Relaxed structures: amorphous Hf56La27Si17 oxynitride with 34% N

A learned potential made each cell by melting and quenching, and DFT then relaxed it at 0 K.

A cell of the glass, with its volume free (Hf21La10N20O39Si6), relaxed in r2SCAN+rVV10:
96
Lattice="10.9576 0 0 0 10.9576 0 0 0 10.9576" pbc="T T T"
O 9.369 0.47 0.087
Hf 10.031 2.382 0.134
Si 7.185 4.266 0.114
O 10.511 4.468 0.11
Si 6.502 9.523 0.076
N 1.15 1.536 0.231
Hf 2.621 10.764 0.151
N 2.386 4.161 0.308
Hf 5.525 1.566 0.382
Si 4.414 7.578 0.357
Hf 4.265 4.701 0.794
La 9.91 9.185 0.849
O 9.264 6.92 0.97
N 3.52 8.832 1.152
O 1.109 9.951 1.246
O 3.969 0.655 1.533
N 5.118 6.487 1.492
O 7.498 4.806 1.568
N 6.578 9.555 1.79
O 10.059 2.746 2.112
N 6.386 1.605 2.229
La 10.951 5.152 2.419
La 7.41 7 2.471
Hf 1.845 8.353 2.452
La 0.531 0.943 2.641
N 4.405 4.032 2.761
Hf 4.555 9.681 2.841
O 9.415 10.368 2.903
O 2.424 6.489 2.999
Hf 7.516 0.017 3.113
O 10.901 7.958 3.055
Hf 4.451 1.983 3.371
Hf 4.353 6.007 3.422
La 7.442 3.507 3.5
O 2.421 1.913 3.73
O 9.034 5.347 3.74
O 5.176 7.969 3.672
N 2.578 9.425 3.922
N 4.712 0.084 4.408
O 8.113 1.489 4.515
O 1.021 4.602 4.483
O 6.239 5.451 4.551
O 10.821 1.672 4.676
O 8.053 7.61 4.754
O 7.195 10.122 4.925
N 5.6 2.622 5.009
La 9.891 9.044 4.969
Hf 1.427 2.838 5.235
O 3.929 6.038 5.481
Hf 8.677 5.884 5.639
La 1.682 6.726 5.697
La 5.951 7.915 5.819
Hf 3.135 10.347 5.793
Hf 6.22 0.843 5.886
Hf 4.922 4.281 5.927
Hf 9.312 1.96 6.046
O 10.314 6.864 5.964
O 8.44 3.869 6.104
O 3.098 3.413 6.24
N 1.248 9.207 6.612
O 10.093 0.081 6.701
O 0.01 3.198 6.715
N 1.89 0.92 6.814
O 4.094 8.918 6.845
O 7.116 6.205 7.243
Si 0.679 10.708 7.247
N 4.671 0.556 7.291
N 7.696 1.405 7.3
Hf 3.411 2.109 7.831
O 5.093 3.564 7.777
O 6.721 9.037 7.849
O 2.19 6.7 8.004
La 7.357 3.547 8.247
Si 0.182 3.479 8.296
O 10.827 5.065 8.567
Hf 4.882 9.872 8.573
Hf 1.515 8.514 8.725
O 9.174 7.511 8.796
O 0.258 10.236 8.82
La 8.676 10.847 8.845
O 10.024 2.472 8.929
N 1.779 3.29 8.864
Hf 7.249 7.411 8.969
N 2.996 9.713 9.412
Hf 1.861 5.557 9.685
O 3.527 1.734 10.046
O 7.625 5.492 9.984
Hf 9.9 6.179 10.15
N 5.585 8.243 10.244
N 6.054 10.948 10.157
N 0.736 7.216 10.295
O 7.956 9.038 10.394
Si 2.139 2.698 10.474
O 3.57 6.418 10.451
O 8.075 2.969 10.612
N 5.65 3.61 10.74

A cell of the glass, with its volume free (Hf21La11N21O41Si7), relaxed in r2SCAN+rVV10:
101
Lattice="11.1103 0 0 0 11.1103 0 0 0 11.1103" pbc="T T T"
O 7.457 7.534 0.02
O 0.027 9.862 0.022
O 4.797 6.734 0.218
Hf 8.475 3.425 0.317
Hf 10.76 0.763 0.379
O 10.039 7.52 0.584
O 8.916 5.318 0.713
O 5.004 0.854 0.774
N 1.721 7.382 0.754
La 2.061 3.008 0.951
Hf 6.905 0.083 1.156
O 4.48 3.39 1.444
O 9.005 10.865 1.406
Hf 5.376 5.294 1.468
Hf 0.299 8.673 1.547
O 0.799 4.986 1.822
N 5.781 9.451 1.788
Si 1.939 6.191 1.899
Hf 8.508 6.947 1.881
La 3.452 10.574 1.896
O 0.194 1.816 2.039
O 8.75 2.849 2.13
O 3.311 5.387 2.206
O 1.105 10.217 2.675
N 6.49 6.666 2.866
N 9.776 8.484 2.965
O 2.651 1.623 3.076
N 7.072 0.547 3.195
O 6.549 3.963 3.217
O 1.249 7.021 3.266
O 8.889 5.659 3.409
O 3.695 7.745 3.428
Hf 5.581 8.446 3.53
Hf 8.79 10.327 3.562
Hf 0.833 0.928 3.679
Hf 7.873 2.349 3.764
La 4.152 3.399 3.948
La 10.885 4.819 4.082
N 9.675 1.062 4.213
Si 2.513 7.234 4.395
N 4.191 10.274 4.373
Hf 7.095 5.436 4.464
Hf 10.966 8.395 4.73
N 7.128 9.362 4.671
Hf 5.936 0.047 4.891
O 2.671 5.681 4.909
O 5.892 2.072 5.036
N 0.694 2.537 5.262
O 0.837 10.645 5.337
N 5.367 4.842 5.415
N 8.978 3.379 5.496
N 10.573 6.621 5.527
Si 10.116 2.02 5.576
N 1.905 8.251 5.561
N 9.554 9.587 5.577
Hf 2.83 10.079 5.96
O 4.817 7.607 6.214
Si 7.988 9.588 6.335
O 7.239 0.017 6.513
O 2.796 1.026 6.469
Si 1.898 2.385 6.496
O 3.058 3.564 6.512
Hf 4.006 5.792 6.506
O 7.727 5.346 6.756
N 10.136 1.281 7.084
La 6.002 3.163 7.109
Si 8.887 4.224 7.086
Hf 10.814 10.532 7.119
O 6.993 8.598 7.24
Hf 0.269 6.343 7.322
O 4.471 9.938 7.322
Si 5.364 8.543 7.468
N 10.457 4.586 7.756
O 2.209 5.937 7.773
O 9.004 9.816 7.891
O 1.548 10.15 7.945
O 1.383 2.565 8.098
N 4.697 4.837 8.305
N 8.301 3.181 8.372
La 7.673 0.679 8.736
Hf 10.399 2.611 8.739
Hf 2.853 4.069 8.738
O 5.474 1.653 8.906
O 10.828 7.383 8.91
N 5.188 7.844 8.977
La 3.119 0.295 9.237
La 6.643 5.913 9.283
O 9.925 0.641 9.629
La 2.871 7.45 9.801
O 3.416 2.658 10.063
La 9.241 8.982 10.065
O 2.083 4.991 10.309
O 7.004 10.13 10.421
La 10.94 5.62 10.67
O 3.766 9.559 10.716
Hf 5.363 2.562 10.824
N 10.443 3.016 10.755
Hf 5.67 8.622 10.944
O 7.318 1.727 11.031
O 1.656 0.855 11.083
N 6.462 4.342 11.069

A cell of the glass, with its volume free (Hf21La10N20O39Si6), relaxed in r2SCAN+rVV10:
96
Lattice="10.9837 0 0 0 10.9837 0 0 0 10.9837" pbc="T T T"
Hf 2.759 5.46 0.041
Hf 7.961 7.215 0.243
Hf 1.319 -0.001 0.327
O 3.114 1.125 0.463
N 4.831 4.978 0.475
N 10.329 0.795 0.583
N 5.974 2.39 0.784
Hf 9.206 10.061 1.095
Hf 3.934 2.922 1.24
O 7.7 5.334 1.157
O 2.851 9.675 1.173
N 5.862 7.739 1.344
N 7.055 10.895 1.321
O 2.199 4.042 1.357
O 10.583 3.141 1.681
O 3.262 6.531 1.86
N 8.445 8.206 1.927
Si 6.319 1.3 2.042
Hf 1.713 7.947 2.021
Si 10.756 1.567 2.058
N 10.968 9.301 2.051
Hf 5.16 5.97 2.312
O 1.282 0.916 2.392
O 4.772 1.248 2.694
Hf 6.704 9.008 2.799
O 4.403 4.053 2.872
N 0.496 6.522 2.872
Hf 3.366 10.693 2.947
O 7.169 2.088 3.211
Hf 9.99 7.751 3.198
La 9.163 4.075 3.257
O 9.881 1.242 3.42
O 4.976 9.716 3.643
La 2.12 4.86 3.677
O 6.694 5.171 3.815
N 2.441 8.912 3.811
O 7.879 10.244 3.992
O 4.203 6.419 4.2
O 9.023 6.192 4.278
La 0.485 10.514 4.519
O 0.126 3.992 4.635
O 2.762 0.398 4.678
N 6.815 7.807 4.655
Hf 8.132 1.162 4.798
La 5.366 3.305 4.755
Si 7.447 6.255 4.773
Hf 4.054 8.237 4.853
O 3.111 3.131 5.019
O 10.052 8.531 5.093
N 8.655 3.018 5.472
Hf 8.118 9.209 5.846
O 6.454 1.319 6.052
O 9.134 10.961 6.117
Hf 2.597 1.66 6.233
Hf 10.549 2.883 6.218
N 0.671 1.134 6.341
O 7.716 5.804 6.352
La 10.203 6.504 6.602
O 6.248 9.451 6.746
O 5.356 4.524 6.769
N 3.727 7.914 6.867
O 2.203 5.552 6.952
O 3.709 0.503 7.488
La 6.001 6.98 7.529
Hf 5.725 0.178 7.584
La 7.613 3.374 7.642
N 10.866 4.407 7.558
Si 2.685 6.94 7.722
N 8.786 8.366 7.659
N 2.702 3.111 7.847
Si 1.534 4.38 7.97
O 9.677 2.15 8.134
O 1.131 7.474 8.124
La 10.416 0.058 8.254
Hf 4.535 4.086 8.501
N 5.582 2.259 8.745
N 7.571 10.78 8.846
O 3.673 6.256 8.978
Si 8.051 9.131 9.024
O 6.459 5.074 9.12
Hf 3.357 1.481 9.392
O 1.307 1.261 9.616
O 1.398 4.77 9.58
O 6.781 8.119 9.59
O 4.927 10.878 9.713
Hf 0.139 7.756 9.921
O 0.792 9.704 9.878
O 8.022 2.807 10.08
La 10.512 3.227 10.148
Hf 6.717 1.087 10.238
O 3.558 3.313 10.221
O 9.626 6.362 10.339
N 9.142 9.009 10.359
La 4.441 8.619 10.715
Hf 6.664 4.186 10.94
N 1.742 7.302 10.968

A cell of the glass, with its volume free (Hf23La10N22O42Si7), relaxed in r2SCAN+rVV10:
104
Lattice="11.2933 0 0 0 11.2933 0 0 0 11.2933" pbc="T T T"
Hf 9.483 9.226 0.113
O 4.887 9.486 0.293
N 4.485 4.387 0.544
O 2.114 9.314 0.692
Hf 0.867 11.065 0.658
Si 4.931 2.749 0.781
N 10.576 7.294 0.836
O 9.231 2.687 0.876
O 6.477 2.25 1.146
Hf 0.064 2.926 1.318
Hf 1.262 7.659 1.318
O 5.585 7.038 1.497
La 7.763 6.202 1.562
O 1.783 4.046 1.724
O 8.253 8.643 1.707
N 10.851 9.965 1.844
O 4.013 2.195 2.035
Hf 4.513 8.741 2.128
N 0.935 1.157 2.187
N 3.066 7.377 2.696
Hf 7.881 2.535 2.751
O 3.411 10.502 2.817
O 7.116 4.434 2.929
La 4.369 5.177 2.896
Hf 9.904 8.364 2.907
N 10.689 3.699 3.128
O 9.116 0.909 3.235
Hf 2.811 1.135 3.159
N 0.518 7.605 3.433
Hf 10.897 11.282 3.45
O 9.215 6.472 3.461
Hf 11.077 5.568 3.769
N 5.496 9.249 3.843
O 6.509 1.581 3.994
Si 2.09 7.194 4.078
N 1.908 5.535 4.452
O 5.753 6.49 4.523
N 9.918 9.685 4.454
La 7.549 10.787 4.505
O 1.763 2.325 4.582
O 4.254 3.627 4.697
N 1.406 10.8 4.683
O 8.593 3.034 4.76
Hf 3.506 9.915 4.915
O 3.813 0.812 4.955
Hf 10.525 2.986 5.04
Si 5.919 8.037 4.977
La 7.763 5.201 5.183
N 2.306 8.217 5.405
Hf 0.363 9.113 5.452
Hf 2.487 4.005 5.594
N 10.375 4.971 5.579
O 7.418 8.239 5.595
Hf 5.373 2.183 5.679
O 10.818 1.082 5.818
O 4.85 8.539 6.139
Hf 1.917 0.973 6.188
O 6.586 3.565 6.502
O 10.97 7.418 6.577
O 5.982 0.441 6.745
O 0.848 3.198 6.671
N 8.483 11.198 6.696
O 3.214 10.6 6.853
Si 10.076 0.202 7.005
Si 10.522 5.878 7.02
O 3.191 5.119 7.185
N 11.031 10.08 7.17
N 3.887 2.496 7.302
O 8.936 5.994 7.573
La 8.763 8.641 7.566
La 2.239 7.242 7.698
Si 7.265 0.238 7.847
Hf 5.016 9.686 7.81
N 1.479 1.229 8.214
Si 3.795 3.981 8.208
N 0.276 5.404 8.269
O 10.211 0.764 8.563
N 6.891 9.991 8.559
Hf 0.521 3.327 8.742
La 7.368 3.81 8.666
O 5.122 4.651 8.87
Hf 0.67 10.756 8.884
N 4.265 8.158 8.983
Hf 3.281 1.449 9.14
N 7.478 1.433 9.086
O 1.673 9.001 9.078
O 9.741 3.332 9.244
O 4.373 10.959 9.268
N 2.616 3.556 9.421
O 9.113 8.117 9.804
La 10.025 5.881 10.147
Hf 3.285 9.475 10.273
O 2.24 0.031 10.417
Hf 9.323 1.545 10.354
La 5.307 6.453 10.432
O 7.538 5.573 10.533
O 10.987 10.186 10.502
La 6.283 0.034 10.82
O 4.582 1.833 10.753
O 0.402 4.128 10.853
O 11.287 1.455 10.988
O 2.367 6.597 11.193
O 8.575 11.102 11.219
Hf 2.438 4.615 11.26

A cell of the glass, with its volume free (Hf21La11N21O41Si7), relaxed in r2SCAN+rVV10:
101
Lattice="11.2176 0 0 0 11.2176 0 0 0 11.2176" pbc="T T T"
N 9.105 2.176 0.173
Si 0.241 5.72 0.397
N 10.631 7.216 0.376
O 4.546 4.211 0.638
Hf 8.704 6.332 0.766
O 7.648 7.922 0.824
N 3.538 9.802 0.821
O 10.267 4.677 0.854
O 6.881 5.155 1.069
O 0.032 1.076 1.324
O 6.549 0.583 1.363
O 1.56 5.538 1.402
La 0.591 9.002 1.352
N 3.415 1.677 1.601
O 4.439 6.785 1.614
La 7.922 9.764 1.729
Hf 10.26 2.853 1.762
Hf 2.559 3.491 1.788
Hf 4.616 0.073 2.033
Hf 3.938 8.496 2.447
Hf 5.491 5.338 2.606
O 8.945 6.188 2.778
N 5.738 9.554 2.925
N 0.908 3.245 2.988
N 1.914 7.771 3.035
O 10.451 9.93 3.08
N 3.533 4.629 3.446
La 1.186 0.739 3.484
N 9.283 2.871 3.55
O 6.101 3.54 3.484
Hf 1.705 5.75 3.545
O 3.078 10.44 3.457
La 7.447 1.332 3.729
O 5.085 0.999 3.922
N 6.481 6.483 4.047
Si 8.165 6.885 3.982
N 8.345 8.575 4.127
Hf 4.37 2.954 4.444
O 11.145 5.405 4.439
Si 9.676 9.618 4.507
Hf 6.172 8.649 4.725
Hf 10.762 3.378 4.843
N 4.142 8.224 4.789
Hf 2.191 8.516 4.925
O 8.948 11.019 4.903
O 2.87 1.69 4.953
O 0.179 1.6 5.432
O 8.794 6.331 5.428
Hf 4.016 11.064 5.359
La 7.526 4.283 5.518
N 1.855 6.571 5.659
N 10.862 8.976 5.672
Hf 10.666 6.882 5.796
O 7.13 2.006 5.887
O 5.806 10.22 5.969
N 2.048 10.338 6.035
O 4.924 3.92 6.061
La 4.402 6.234 6.337
O 9.564 3.49 6.484
La 9.177 1.013 6.944
Si 0.64 9.81 6.928
O 4.231 0.909 7.022
O 1.378 4.064 7.086
N 6.14 7.625 7.064
La 1.854 1.409 7.232
Si 1.496 5.716 7.158
N 11.162 6.324 7.603
O 11.136 11.071 7.62
O 7.228 4.799 7.766
Hf 5.918 9.432 7.903
O 7.866 10.335 7.935
La 5.673 2.525 7.986
O 2.774 5.994 8.14
O 1.163 8.825 8.126
O 7.86 1.82 8.746
Hf 6.991 6.552 8.776
O 4.194 9.293 8.883
O 3.35 3.024 8.954
O 9.645 8.561 9.022
N 11.155 2.268 9.22
La 9.117 3.805 9.176
Hf 1.355 3.693 9.255
Si 8.431 9.594 9.309
Hf 0.099 7.53 9.364
O 7.07 8.617 9.479
O 2.528 0.516 9.616
N 5.525 5.795 9.879
N 0.712 5.461 10.024
O 8.526 5.94 9.966
O 5.348 1.148 10.088
Hf 2.701 9.788 10.109
O 6.708 3.36 10.374
O 1.847 7.964 10.508
N 8.714 10.77 10.527
Hf 10.603 0.749 10.619
Hf 3.559 1.822 10.605
La 3.327 6.199 10.581
Hf 7.396 1.3 10.73
O 0.596 10.287 10.678
Si 5.941 4.609 11.016
O 2.006 3.252 11.109

A cell of the glass, with its volume free (Hf21La10N20O39Si6), relaxed in r2SCAN+rVV10:
96
Lattice="10.9504 0 0 0 10.9504 0 0 0 10.9504" pbc="T T T"
N 0.392 1.626 0.145
O 3.732 1.934 0.131
O 5.41 4.06 0.376
La 8.975 1.833 0.478
Si 6.954 4.39 0.695
O 6.646 0.895 0.804
Hf 3.475 3.904 0.782
O 1.27 3.959 0.853
N 7.413 5.938 0.944
Hf 4.73 0.325 1.303
O 3.265 5.895 1.268
O 8.393 8.351 1.31
La 10.658 8.678 1.5
O 7.513 3.477 1.952
O 5.12 9.451 2.026
Hf 1.223 2.186 2.081
O 2.913 0.611 2.281
O 0.331 0.229 2.451
La 7.351 9.975 2.6
N 2.988 3.312 2.656
O 10.528 6.746 2.751
La 1.608 5.428 2.953
O 5.546 1.181 3.147
La 8.18 6.174 3.12
O 8.613 1.093 3.176
N 1.708 8.38 3.262
N 10.85 3.124 3.438
Hf 7.171 2.433 3.713
Hf 1.871 10.374 3.737
O 5.838 6.171 3.842
Hf 3.733 1.914 3.9
La 4.28 8.109 3.869
O 9.097 8.493 3.968
Hf 10.458 1.14 4.257
O 5.255 3.508 4.283
N 1.748 1.492 4.549
Hf 0.091 7.894 4.548
O 8.289 4.009 4.561
O 3.781 10.441 4.58
Si 4.869 5.138 4.656
N 3.345 5.868 4.81
N 6.545 9.457 4.763
N 0.119 10.159 4.86
Hf 10.135 4.014 5.318
N 0.23 5.872 5.357
N 7.006 1.512 5.639
Hf 8.191 8.843 5.792
Hf 5.383 10.742 5.859
O 4.06 1.787 6.012
O 8.062 6.855 6.136
N 10.36 2.047 6.179
O 5.538 4.901 6.164
N 1.883 8.325 6.307
Hf 1.934 6.136 6.515
O 10.149 8.207 6.513
Hf 1.958 1.965 6.571
Hf 5.765 2.963 6.56
N 4.692 9.016 6.873
Hf 0.374 9.85 6.85
O 9.1 10.491 6.863
N 2.119 3.978 6.966
Hf 8.534 1.544 7.106
Si 3.047 9.177 7.206
O 2.286 10.749 7.196
O 9.454 4.522 7.305
La 6.013 6.744 7.426
Hf 9.646 6.501 7.621
O 7.306 8.889 7.716
O 5.787 0.403 7.873
N 7.356 3.099 7.878
O 3.636 5.9 7.958
O 4.54 3.315 8.226
Si 3.251 4.301 8.183
N 0.692 6.713 8.353
O 1.548 1.887 8.617
Si 8.406 4.12 8.779
O 7.965 5.738 8.876
O 3.118 8.986 8.858
N 0.055 9.747 8.933
Hf 8.787 9.821 8.865
Hf 5.483 9.476 8.978
O 8.608 0.899 9.143
Si 0.189 8.026 9.356
N 9.422 7.79 9.519
O 9.823 3.603 9.557
La 5.833 1.912 9.718
O 2.669 4.332 9.732
N 5.606 7.508 9.653
La 2.005 0.067 9.909
Hf 0.766 3.23 9.932
La 3.242 6.952 10.165
O 7.265 9.591 10.164
O 7.626 3.592 10.346
O 4.501 10.579 10.362
Hf 7.56 7.427 10.535
O 1.112 8.083 10.744
